Trigonal KAg2Cu3P2 from first principles

This crystal was modelled from KNa2Cu3P2 (R-3m; itself a constructed crystal) by replacing Na by Ag.

The geometry is from r2SCAN (500 eV cutoff) under symmetry constraints. Values from the hybrid HSE06, PBEsol and the machine-learned potential PET-OMAD-S follow a separate relaxation.

Computing times, on virtual CPUs of a shared Intel Xeon server
Method | k-points | One run
r2SCAN | 8×8×8 | 4.6 min on 1 CPU
PBEsol | 8×8×8 | 1.7 min on 1 CPU
r2SCAN+rVV10 | 8×8×8 | 2.6 min on 1 CPU
HSE06 | 8×8×8 | 3 min on 12 CPUs
PET-OMAD-S | n/a | 1.5 s on 1 CPU
One run is the wall time to compute the 8-atom cell from scratch, at fixed geometry with those k-points, plus any analysis of its bands, orbitals and charges, which differs between methods.

The cell's proportions changed by 22% as it relaxed. The formation energy's elemental references include orthorhombic P. HSE06 tends to make a metal's bands too wide and its moments too large, so a GGA is often nearer to measurement. The density of states is a broadened average over interpolated bands, and can be 20% or more from the value at the Fermi level itself.

The crystal is trigonal (R-3m). Its primitive cell in extended XYZ format, in Å:
8
Lattice="4.8804 0 0 -2.4402 -4.2266 0 0 2.8177 -7.3365" pbc="T T T"
Ag 2.44 1.409 -5.101
Ag 0 -2.818 -2.235
P 2.44 -1.409 -1.868
P 0 0 -5.469
K 0 0 0
Cu 0 1.409 -3.668
Cu -1.22 -0.704 -3.668
Cu 1.22 -0.704 -3.668

Property | Method and value
Formation energy (eV/atom) | r2SCAN gives −0.161, HSE06 gives −0.165, PBEsol gives −0.099, PET-OMAD-S gives −0.091
Volume per atom (Å³) | r2SCAN gives 18.92, HSE06 gives 19.63, PBEsol gives 18.20, PET-OMAD-S gives 18.61
Bulk modulus (GPa) | PBEsol gives 33, PET-OMAD-S gives 30
Density of states at E_F (states/eV per atom) | r2SCAN gives 0.06, HSE06 gives 0.02, PBEsol gives 0.12
Shear modulus (GPa) | PBEsol gives 22, PET-OMAD-S gives 20
Debye temperature from elasticity (K) | PBEsol gives 243, PET-OMAD-S gives 236

It has no band gap in r2SCAN. It has none in HSE06 either.

At 0 K, r2SCAN finds no imaginary vibration at the zone centre.